Relaxed structures from a DFT study of a regular Hf-O bond near the interface of amorphous HfO2 on amorphous InGa3Zn2O8

They can include metastable forms and reference structures, such as a clean host or a free molecule. Learned potentials proposed many of the starting structures, and made any amorphous part.

A reaction's end (FGa30HHf40In10O160Zn20), relaxed in r2SCAN:
262
Lattice="11 0 0 0 11 0 0 0 25.96" pbc="T T T"
O 6.31 8.37 0.012
Ga 0.883 4.838 0.207
O 0.651 1.336 0.392
Ga 1.825 9.352 0.56
O 4.535 5.731 0.741
O 4.291 10.983 0.663
O 0.528 8.066 0.841
O 3.461 8.447 0.918
Zn 4.785 1.88 1.003
O 10.29 5.828 0.96
In 9.757 2.441 1.113
O 7.709 9.957 1.32
Zn 7.303 0.849 1.718
O 1.847 5.514 1.687
O 7.192 5.85 1.721
Zn 7.092 7.963 1.798
In 9.796 9.805 1.83
O 1.052 10.371 1.938
Ga 1.415 1.297 2.145
O 6.244 2.613 2.14
Zn 5.722 4.564 2.091
Ga 4.513 9.768 2.096
O 3.171 2.025 2.187
Ga 0.516 6.771 2.284
O 0.604 3.043 2.393
O 9.036 7.77 2.353
O 9.349 0.856 2.479
In 3.478 6.764 2.475
O 8.917 3.723 2.581
Ga 8.899 5.612 2.558
Zn 2.632 3.838 2.712
O 5.247 8.073 2.865
O 5.778 0.052 2.976
O 1.711 7.86 3.172
O 4.248 4.889 3.379
O 3.352 10.154 3.479
Zn 7.567 2.854 3.639
O 10.594 5.797 3.577
Zn 4.052 0.995 3.719
Ga 1.499 9.677 3.726
Ga 0.158 4.062 3.913
O 10.312 9.639 3.976
O 1.177 0.761 4.069
O 8.172 6.053 4.319
In 10.087 0.781 4.523
In 9.084 7.946 4.514
Ga 6.751 10.648 4.465
O 1.898 4.279 4.574
Ga 5.482 7.878 4.718
O 7.121 8.886 4.693
O 8.017 0.977 4.938
O 3.474 6.891 4.859
O 10.265 2.928 5.052
O 6.602 3.56 5.094
Ga 3.475 5.043 5.162
O 3.67 1.973 5.264
Ga 7.211 5.183 5.581
O 1.619 9.375 5.585
O 5.881 6.428 5.735
O 5.846 0.248 5.949
In 1.889 1.262 6.037
Ga 2.761 8.067 6.057
Zn 5.068 2.881 6.156
O 4.57 8.696 6.319
O 9.739 7.923 6.486
O 10.803 0.326 6.585
Zn 0.049 9.319 6.743
Ga 7.435 1.103 6.768
Ga 10.451 3.367 6.835
O 4.079 4.509 6.831
O 10.449 5.164 7.122
Ga 4.719 10.384 7.093
O 7.874 5.194 7.325
O 3.026 0.048 7.429
O 1.079 2.662 7.359
Zn 5.602 7.209 7.438
O 6.293 2.313 7.57
O 9.071 2.318 7.597
Ga 9.048 6.639 7.63
O 1.983 7.517 7.63
O 8.291 10.742 7.768
Zn 0.884 5.933 7.956
Ga 9.887 0.628 8.23
O 7.356 7.653 8.217
O 5.765 10.39 8.579
In 7.655 3.595 8.719
Ga 4.16 4.633 8.747
O 0.41 9.84 8.715
Ga 7.417 9.414 8.849
O 4.467 6.639 8.903
Ga 2.205 10.406 8.966
Zn 1.812 2.532 9.106
Zn 5.433 1.455 9.152
O 3.787 2.844 9.22
O 10.155 6.874 9.195
O 2.215 5.451 9.305
Ga 2.76 7.391 9.379
O 5.948 4.616 9.576
O 3.423 9.163 9.57
Ga 10.717 8.679 10.039
O 2.021 0.817 10.093
O 9.833 0.94 10.062
O 7.113 2.032 10.071
O 8.927 9.294 10.123
In 6.257 6.604 10.223
O 0.545 3.231 10.438
O 8.693 4.21 10.549
O 6.366 8.812 10.489
O 1.326 7.775 10.621
Ga 9.466 5.89 10.675
Ga 4.793 9.821 10.722
O 4.878 0.624 10.797
Ga 1.435 4.768 10.909
Ga 8.233 0.962 11.028
Zn 0.471 0.537 11.126
O 8.083 6.897 11.191
In 3.698 2.151 11.451
O 3.046 4.187 11.461
Zn 6.923 3.47 11.611
O 10.932 5.5 11.717
Ga 7.904 8.805 11.669
O 5.056 6.551 11.915
O 0.148 9.617 11.864
In 10.079 3.181 12.067
O 7.72 10.671 12.226
O 4.422 9.283 12.426
O 8.17 2.144 12.534
O 5.194 3.359 12.511
Ga 4.287 5.02 12.454
Ga 1.187 8.084 12.549
O 10.869 1.303 12.803
O 2.792 0.992 12.945
O 2.152 6.465 12.995
Zn 5.646 7.961 13.186
O 1.18 3.687 13.316
F 7.004 4.769 13.308
O 7.535 8.278 13.381
Zn 10.401 10.44 13.441
O 10.638 7.477 13.522
Zn 3.443 10.267 13.657
O 9.688 4.266 13.843
Hf 0.321 5.532 13.892
Hf 7.417 0.74 14.099
Hf 1.457 1.932 14.089
O 2.106 8.706 14.182
O 4.313 5.204 14.345
Zn 9.031 7.817 14.49
O 5.74 1.975 14.685
O 8.966 10.583 14.739
Hf 5.809 3.974 14.814
Hf 3.199 6.932 14.765
H 7.615 5.805 14.967
O 4.971 7.904 15.004
O 0.602 10.94 15.09
O 8.437 2.064 15.34
O 6.146 10.589 15.293
O 1.747 5.595 15.423
O 2.912 2.371 15.515
O 7.413 5.13 15.628
O 3.367 10.566 15.58
O 0.127 2.387 15.651
O 10.221 5.837 15.697
Hf 9.431 3.913 15.867
Hf 9.928 0.814 16.11
Hf 4.621 1.01 16.117
O 8.018 7.862 16.127
Hf 1.584 9.495 16.171
Hf 6.208 8.848 16.437
O 2.698 7.671 16.649
O 0.028 8.104 16.691
O 5.561 3.89 16.854
Hf 0.765 6.216 17.105
Hf 1.876 3.011 17.179
O 0.08 4.095 17.212
O 10.222 10.361 17.502
O 5.989 1.179 17.604
O 5.53 7.167 17.554
O 8.517 4.259 17.66
Hf 9.195 8.475 17.749
Hf 6.912 5.635 17.79
O 9.543 1.822 17.89
O 3.565 1.918 17.899
O 7.571 9.7 17.879
O 2.251 10.055 17.922
O 5.021 9.678 17.976
O 2.294 4.818 18.066
O 1.099 1.699 18.484
Hf 3.714 8.091 18.458
Hf 5.35 2.853 18.738
O 8.287 6.845 18.681
O 10.795 5.777 18.94
Hf 10.065 3.639 18.956
O 1.687 7.516 19.023
Hf 6.446 10.925 19.218
Hf 10.119 0.397 19.255
Hf 2.726 0.49 19.319
O 6.091 4.77 19.35
O 10.171 8.45 19.558
O 3.874 6.474 19.702
O 6.961 2.1 19.779
Hf 1.811 5.616 19.94
O 4.676 0.915 19.985
O 3.293 9.418 20.126
O 8.402 10.799 20.123
O 0.822 10.787 20.192
O 0.762 3.874 20.317
O 8.848 4.534 20.267
O 4.278 3.426 20.419
O 9.904 2.064 20.469
Hf 9.499 6.504 20.462
Hf 1.008 8.772 20.546
O 6.179 9.744 20.946
O 2.4 1.619 21.117
Hf 4.763 5.313 21.177
Hf 7.63 3.235 21.301
O 0.434 6.789 21.299
O 8.085 7.684 21.323
Hf 0.593 2.274 21.555
O 2.685 5.569 21.76
Hf 8.135 9.627 21.817
Hf 4.409 9.037 21.883
O 10.307 9.471 21.947
Hf 4.25 2.001 21.985
O 6.662 4.894 21.958
O 5.327 7.168 22.03
O 2.317 8.426 22.175
O 6.262 2.122 22.506
O 9.163 5.707 22.478
O 4.255 10.959 22.526
O 8.734 2.8 22.942
O 4.271 3.955 22.9
Hf 7.258 6.668 22.95
O 0.504 3.472 23.136
Hf 1.654 6.75 23.095
O 0.458 0.926 23.24
O 7.217 8.699 23.491
O 8.694 10.753 23.501
Hf 10.691 10.142 23.762
Hf 9.678 4.371 23.879
O 3.187 1.71 24.023
O 0.351 8.192 23.982
O 4.301 8.917 24.03
Hf 7.128 2.189 24.419
O 3.13 6.344 24.412
O 0.332 5.78 24.524
O 5.816 5.946 24.468
Hf 3.941 10.858 24.563
O 6.092 0.3 24.698
Hf 1.294 2.175 24.681
O 8.49 6.58 24.74
Hf 4.166 4.465 24.787
O 8.039 3.933 25.049
O 1.932 10.287 24.956
Hf 7.513 9.94 25.153
O 5.443 2.987 25.407
Hf 10.208 7.344 25.408
Hf 4.653 7.44 25.37
O 10.687 3.491 25.536
O 2.35 3.818 25.485
O 9.617 9.405 25.515
Zn 7.223 5.484 25.821
O 8.235 1.287 25.895

A reaction's end (FGa30HHf40In10O160Zn20), relaxed in r2SCAN:
262
Lattice="11 0 0 0 11 0 0 0 25.96" pbc="T T T"
O 6.321 8.351 0.018
Ga 0.874 4.839 0.199
O 0.637 1.319 0.364
Ga 1.828 9.33 0.542
O 4.532 5.731 0.734
O 4.285 10.978 0.664
O 0.592 7.991 0.788
O 3.471 8.444 0.912
Zn 4.769 1.881 0.983
O 10.27 5.812 0.958
In 9.738 2.425 1.086
O 7.683 9.953 1.345
Zn 7.276 0.849 1.718
O 1.841 5.488 1.691
O 7.196 5.856 1.708
Zn 7.094 7.957 1.808
In 9.781 9.82 1.833
O 1.036 10.339 1.919
Ga 1.407 1.276 2.116
O 6.222 2.605 2.14
Zn 5.725 4.563 2.082
Ga 4.508 9.757 2.093
O 3.162 2.011 2.176
Ga 0.515 6.759 2.271
O 9.068 7.78 2.318
O 0.596 3.017 2.377
O 9.347 0.855 2.475
Ga 8.909 5.581 2.522
In 3.475 6.753 2.465
O 8.897 3.7 2.55
Zn 2.645 3.825 2.699
O 5.239 8.062 2.866
O 5.769 0.043 2.989
O 1.71 7.841 3.164
O 4.254 4.887 3.375
O 3.342 10.148 3.469
Zn 7.562 2.838 3.624
O 10.598 5.779 3.564
Zn 4.057 0.992 3.698
Ga 1.502 9.65 3.723
Ga 0.185 4.052 3.886
O 10.325 9.631 3.983
O 1.184 0.737 4.05
O 8.177 6.046 4.269
In 10.101 0.789 4.506
In 9.093 7.93 4.479
Ga 6.764 10.626 4.458
O 1.917 4.255 4.563
Ga 5.474 7.86 4.714
O 7.129 8.861 4.671
O 8.034 0.953 4.932
O 3.478 6.883 4.873
O 10.25 2.95 5.024
O 6.6 3.548 5.077
Ga 3.484 5.034 5.167
O 3.697 1.923 5.279
Ga 7.228 5.171 5.531
O 1.647 9.332 5.594
O 5.904 6.412 5.72
O 5.896 0.199 5.975
In 1.926 1.165 6.02
Ga 2.78 8.025 6.115
Zn 5.073 2.875 6.163
O 4.602 8.662 6.341
O 9.763 7.886 6.445
O 10.832 0.299 6.55
Zn 0.044 9.297 6.698
Ga 7.476 1.062 6.766
Ga 10.486 3.373 6.794
O 4.095 4.506 6.84
Ga 4.774 10.342 7.118
O 1.094 2.612 7.289
O 10.556 5.13 7.255
O 7.955 5.176 7.25
Zn 5.677 7.192 7.425
O 3.067 10.971 7.42
O 6.338 2.298 7.543
O 9.126 2.289 7.556
Ga 9.135 6.6 7.604
O 2.065 7.453 7.71
O 8.347 10.722 7.789
Ga 9.956 0.613 8.209
Zn 0.948 5.886 8.222
O 7.424 7.621 8.24
In 7.722 3.579 8.632
O 5.814 10.377 8.615
O 0.436 9.819 8.67
Ga 4.217 4.623 8.782
O 4.57 6.615 8.9
Ga 7.479 9.391 8.877
Ga 2.249 10.301 8.938
Zn 1.819 2.587 8.996
Zn 5.49 1.466 9.141
O 3.808 2.808 9.119
O 10.227 6.896 9.178
O 2.362 5.443 9.534
Ga 2.874 7.365 9.454
O 6.042 4.58 9.586
O 3.513 9.148 9.635
O 2.021 0.757 9.997
O 9.945 0.981 10.042
O 7.229 1.963 10
Ga 10.761 8.683 10.019
O 8.986 9.289 10.15
In 6.346 6.614 10.209
O 8.879 4.154 10.394
O 6.47 8.817 10.509
Ga 9.582 5.861 10.632
O 1.369 7.836 10.598
O 1.038 3.123 10.662
Ga 4.913 9.862 10.742
O 4.909 0.692 10.802
Ga 8.336 0.886 11.007
Zn 0.543 0.459 11.152
In 3.391 1.985 11.225
O 8.174 6.819 11.201
Ga 1.792 4.738 11.319
Zn 7.073 3.369 11.416
O 3.522 4.061 11.507
O 0.018 5.373 11.643
Ga 8.002 8.748 11.724
In 10.222 3.12 11.899
O 5.083 6.752 11.87
O 0.154 9.626 11.871
O 7.774 10.63 12.222
Ga 4.614 5.125 12.45
O 8.29 2.117 12.45
Ga 1.192 8.078 12.512
O 4.634 9.448 12.495
O 10.934 1.3 12.793
O 6.065 4.071 12.788
O 2.172 6.399 12.84
O 2.771 0.978 12.93
O 1.416 3.766 13.229
Zn 5.739 8.056 13.275
O 10.637 7.439 13.413
O 7.652 8.185 13.43
Zn 10.393 10.406 13.469
O 9.881 4.142 13.721
Zn 3.533 10.318 13.698
H 7.98 4.594 13.825
Hf 0.34 5.556 13.818
Hf 7.404 0.761 14.064
Hf 1.486 1.998 14.071
O 2.165 8.682 14.094
O 4.25 5.221 14.283
O 5.699 1.984 14.486
Zn 8.944 7.389 14.636
O 7.684 4.7 14.739
Hf 3.224 6.947 14.729
O 8.956 10.608 14.737
Hf 5.753 4.012 14.914
O 4.948 7.976 15.053
O 0.582 10.922 15.099
O 8.43 2.045 15.307
O 6.173 10.667 15.343
O 1.705 5.694 15.374
O 2.837 2.395 15.544
O 0.133 2.399 15.624
O 10.142 5.908 15.559
O 3.368 10.665 15.593
Hf 9.398 3.895 15.749
Hf 9.916 0.826 16.082
Hf 4.695 1.173 16.124
Hf 1.672 9.547 16.13
F 6.007 5.656 16.155
O 7.919 7.804 16.292
Hf 6.161 8.94 16.53
O 2.703 7.704 16.632
O 5.17 3.308 16.705
O 10.991 8.175 16.675
O 0.024 4.187 17.133
Hf 0.721 6.293 17.06
Hf 1.813 3.029 17.195
O 8.37 4.481 17.402
O 10.115 10.46 17.556
O 5.987 1.163 17.676
O 9.469 1.967 17.835
O 5.493 7.415 17.831
Hf 9.189 8.576 17.773
Hf 6.923 5.889 17.949
O 7.525 9.768 17.922
O 2.157 10.085 17.941
O 3.439 1.883 17.974
O 2.226 4.863 18.048
O 4.925 9.821 18.019
O 0.968 1.759 18.524
Hf 3.659 8.186 18.492
Hf 5.254 2.825 18.758
O 8.263 7.038 18.822
Hf 9.979 3.763 18.874
O 10.717 5.858 18.879
O 1.627 7.568 19.013
Hf 10.063 0.554 19.248
O 5.9 4.8 19.206
Hf 6.411 10.953 19.275
Hf 2.663 0.518 19.35
O 10.161 8.504 19.583
O 6.914 2.152 19.814
O 3.781 6.54 19.754
Hf 1.763 5.684 19.918
O 4.632 0.96 20.038
O 8.662 4.641 20.076
O 3.219 9.489 20.16
O 0.728 10.869 20.215
O 8.39 10.858 20.171
O 0.636 3.959 20.273
O 4.202 3.451 20.436
O 9.766 2.222 20.472
Hf 9.49 6.544 20.472
Hf 0.955 8.838 20.556
O 6.159 9.75 20.997
O 2.339 1.69 21.132
Hf 4.697 5.322 21.16
Hf 7.672 3.247 21.3
O 0.41 6.831 21.294
O 8.105 7.71 21.381
Hf 0.526 2.355 21.53
O 2.616 5.547 21.757
Hf 8.129 9.656 21.849
O 6.622 4.909 21.877
Hf 4.37 9.046 21.9
Hf 4.222 2.025 21.988
O 5.305 7.177 22.042
O 10.298 9.493 21.978
O 2.296 8.433 22.188
O 9.123 5.597 22.382
O 6.248 2.158 22.504
O 4.207 10.973 22.529
O 4.251 3.981 22.903
Hf 7.225 6.654 22.917
O 8.71 2.802 22.993
O 0.476 3.509 23.125
Hf 1.635 6.753 23.091
O 0.423 0.955 23.22
O 7.24 8.682 23.533
O 8.685 10.768 23.533
Hf 10.69 10.164 23.783
Hf 9.627 4.41 23.919
O 3.168 1.724 24.035
O 0.31 8.193 23.978
O 4.302 8.931 24.035
Hf 7.115 2.179 24.413
O 3.125 6.358 24.405
O 0.318 5.786 24.528
O 5.817 5.942 24.461
Hf 3.921 10.873 24.561
O 6.07 0.296 24.685
Hf 1.267 2.19 24.653
O 8.538 6.454 24.664
Hf 4.148 4.468 24.789
O 1.914 10.274 24.94
O 8.024 3.893 25.116
Hf 7.497 9.95 25.172
O 5.422 2.985 25.402
Hf 4.656 7.443 25.358
Hf 10.19 7.351 25.411
O 10.679 3.487 25.528
O 2.334 3.824 25.477
O 9.608 9.398 25.546
Zn 7.205 5.477 25.812
O 8.21 1.246 25.899

A reaction's end (FGa30HHf40In10O160Zn20), relaxed in HSE06:
262
Lattice="11 0 0 0 11 0 0 0 25.96" pbc="T T T"
O 6.324 8.37 0.011
Ga 0.891 4.838 0.181
O 0.639 1.315 0.367
Ga 1.827 9.33 0.559
O 4.527 5.743 0.745
O 4.303 10.98 0.659
O 0.586 8.001 0.803
O 10.288 5.828 0.946
O 3.475 8.455 0.91
Zn 4.764 1.886 0.985
In 9.736 2.435 1.083
O 7.715 9.949 1.33
Zn 7.289 0.845 1.709
O 1.842 5.485 1.68
O 7.201 5.855 1.713
Zn 7.094 7.957 1.792
In 9.782 9.812 1.845
O 1.028 10.341 1.936
Ga 1.397 1.28 2.116
O 6.217 2.619 2.148
Zn 5.709 4.579 2.084
Ga 4.507 9.771 2.092
O 3.15 2.013 2.177
Ga 0.522 6.753 2.266
O 0.586 3.008 2.384
In 3.473 6.759 2.447
O 9.052 7.777 2.353
O 9.351 0.862 2.469
Ga 8.91 5.606 2.54
O 8.908 3.719 2.551
Zn 2.629 3.828 2.701
O 5.223 8.076 2.865
O 5.773 0.052 2.98
O 1.723 7.846 3.143
O 4.227 4.907 3.377
O 3.343 10.169 3.467
Zn 7.549 2.878 3.623
O 10.604 5.777 3.55
Zn 4.051 1.014 3.7
Ga 1.516 9.656 3.72
Ga 0.16 4.049 3.875
O 10.274 9.65 3.992
O 1.169 0.75 4.063
O 8.198 6.05 4.306
In 10.082 0.797 4.496
In 9.038 7.963 4.497
Ga 6.744 10.658 4.465
O 1.891 4.243 4.567
Ga 5.437 7.889 4.711
O 7.089 8.895 4.685
O 8.015 0.982 4.927
O 3.461 6.894 4.881
O 10.239 2.959 5.033
O 6.61 3.579 5.103
Ga 3.443 5.053 5.158
O 3.695 1.972 5.273
Ga 7.217 5.206 5.563
O 1.592 9.305 5.569
O 5.9 6.455 5.715
O 5.863 0.252 5.964
In 1.893 1.298 5.989
Ga 2.734 8.026 6.106
Zn 5.058 2.94 6.179
O 4.546 8.707 6.318
O 10.787 0.351 6.548
O 9.701 7.921 6.463
Ga 7.442 1.139 6.743
Zn 10.989 9.347 6.656
Ga 10.424 3.41 6.798
O 4.063 4.562 6.838
Ga 4.702 10.402 7.072
O 1.036 2.663 7.303
O 7.929 5.2 7.291
O 10.516 5.159 7.274
O 2.994 0.037 7.358
Zn 5.598 7.231 7.407
O 6.32 2.343 7.571
O 9.081 2.346 7.594
Ga 9.111 6.619 7.617
O 2.002 7.449 7.684
O 8.286 10.796 7.765
Ga 9.907 0.649 8.206
O 7.352 7.663 8.22
Zn 0.9 5.898 8.262
O 0.361 9.863 8.647
O 5.739 10.414 8.575
In 7.674 3.622 8.708
Ga 4.178 4.69 8.796
Ga 7.4 9.444 8.789
O 4.507 6.684 8.906
Ga 2.163 10.381 8.871
Zn 1.762 2.666 9.005
O 3.756 2.88 9.095
Zn 5.473 1.546 9.156
O 10.166 6.907 9.219
Ga 2.796 7.42 9.418
O 5.998 4.665 9.539
O 3.418 9.204 9.524
O 2.322 5.504 9.575
O 1.956 0.796 9.982
Ga 10.682 8.723 9.986
O 8.907 9.395 10.047
O 9.914 1.036 10.05
O 7.165 2.066 10.114
In 6.326 6.664 10.141
O 8.789 4.2 10.507
O 6.368 8.863 10.458
O 1.3 7.896 10.578
Ga 4.81 9.924 10.613
O 4.813 0.733 10.742
O 1.14 3.189 10.738
Ga 9.533 5.892 10.713
Ga 8.301 0.934 11.001
O 8.156 6.965 11.128
Zn 0.505 0.461 11.159
In 3.347 2.093 11.161
Ga 1.875 4.851 11.428
O 3.629 4.146 11.504
Ga 7.914 8.889 11.582
Zn 7.207 3.449 11.653
O 10.932 5.303 11.713
O 0.008 9.629 11.836
O 5.281 6.611 11.925
In 10.328 3.106 11.985
O 7.679 10.678 12.194
O 4.386 9.418 12.323
O 8.415 2.082 12.501
Ga 1.113 8.088 12.482
Ga 4.821 5.002 12.556
O 2.093 6.407 12.76
O 0.159 1.327 12.876
O 2.962 1.162 12.958
O 6.037 3.755 13.096
H 7.669 7.202 13.133
Zn 5.533 8.136 13.127
O 1.517 3.871 13.228
O 7.544 8.162 13.286
O 10.627 7.413 13.421
Zn 10.35 10.502 13.459
Zn 3.367 10.337 13.584
F 8.348 5.716 13.81
O 10.065 3.854 13.944
Hf 0.262 5.476 13.866
O 2.102 8.683 14.027
Hf 7.373 0.915 14.114
Hf 1.737 2.162 14.126
O 4.198 5.279 14.287
Hf 3.13 6.954 14.651
Zn 9.247 7.537 14.736
O 8.842 10.783 14.7
O 4.908 7.914 14.927
O 5.655 1.845 14.962
O 0.265 10.534 15.148
Hf 5.16 3.779 15.248
O 6.173 10.454 15.232
O 8.43 2.208 15.327
O 1.66 5.707 15.312
Hf 8.695 4.318 15.434
O 3.057 10.806 15.44
O 3.132 2.924 15.505
O 10.112 5.844 15.639
O 6.793 4.959 15.703
O 0.699 1.927 15.846
Hf 9.942 0.906 16.084
O 8.055 7.928 16.126
Hf 1.53 9.439 16.163
Hf 4.736 0.528 16.324
Hf 6.193 8.707 16.376
O 2.668 7.662 16.572
O 10.943 8.057 16.753
O 0.141 4.028 17.076
Hf 0.689 6.131 17.062
Hf 1.916 2.972 17.235
O 5.188 3.9 17.242
O 8.494 4.356 17.474
O 4.749 9.72 17.465
O 9.949 10.415 17.527
O 5.48 7.155 17.577
O 6.059 1.115 17.749
Hf 6.769 5.512 17.83
Hf 9.093 8.494 17.825
O 3.529 1.693 17.875
O 9.557 1.852 17.869
O 2.12 10.037 17.926
O 2.25 4.869 18.025
O 7.339 9.559 18.034
Hf 3.656 8.064 18.404
O 1.079 1.7 18.659
O 8.186 6.803 18.676
Hf 10.045 3.663 18.754
Hf 5.274 2.729 18.895
O 10.759 5.769 18.877
O 1.688 7.523 19.038
Hf 10.202 0.475 19.236
Hf 2.704 0.426 19.361
Hf 6.593 10.984 19.383
O 6.114 4.647 19.501
O 10.11 8.374 19.592
O 3.87 6.431 19.674
O 6.994 2.053 19.879
Hf 1.807 5.62 19.915
O 4.689 0.907 20.046
O 3.503 9.405 20.019
O 8.807 4.496 20.119
O 0.827 10.699 20.204
O 8.505 10.782 20.166
O 0.743 3.907 20.263
Hf 9.443 6.43 20.403
O 9.888 2.1 20.461
O 4.154 3.404 20.46
Hf 0.896 8.708 20.557
O 6.253 9.767 21.033
O 2.378 1.567 21.154
Hf 4.75 5.289 21.176
Hf 7.669 3.284 21.309
O 0.399 6.737 21.296
O 8.113 7.652 21.353
Hf 0.59 2.343 21.5
O 2.678 5.566 21.745
Hf 4.435 9.021 21.855
Hf 8.208 9.59 21.863
Hf 4.22 1.982 22.033
O 6.628 4.88 22.016
O 5.34 7.159 22.015
O 10.338 9.429 21.991
O 2.334 8.402 22.083
O 9.11 5.574 22.388
O 6.236 2.144 22.52
O 4.235 10.931 22.532
O 4.242 3.952 22.915
Hf 7.263 6.636 22.933
O 8.699 2.798 22.981
O 0.477 3.476 23.128
Hf 1.672 6.746 23.068
O 0.457 0.933 23.231
O 7.296 8.663 23.533
O 8.742 10.73 23.533
Hf 10.741 10.149 23.79
Hf 9.652 4.382 23.901
O 3.183 1.684 24.037
O 0.391 8.188 23.986
O 4.306 8.897 24.015
Hf 7.109 2.186 24.41
O 3.142 6.347 24.404
O 0.346 5.774 24.505
O 5.829 5.949 24.488
Hf 3.944 10.832 24.558
O 6.096 0.281 24.682
Hf 1.278 2.179 24.655
O 8.57 6.453 24.672
Hf 4.16 4.474 24.785
O 1.931 10.264 24.959
O 8.053 3.882 25.112
Hf 7.536 9.948 25.162
O 5.429 2.992 25.408
Hf 10.233 7.337 25.391
Hf 4.669 7.443 25.363
O 10.697 3.486 25.537
O 2.351 3.813 25.47
O 9.648 9.381 25.543
Zn 7.246 5.467 25.813
O 8.215 1.255 25.897
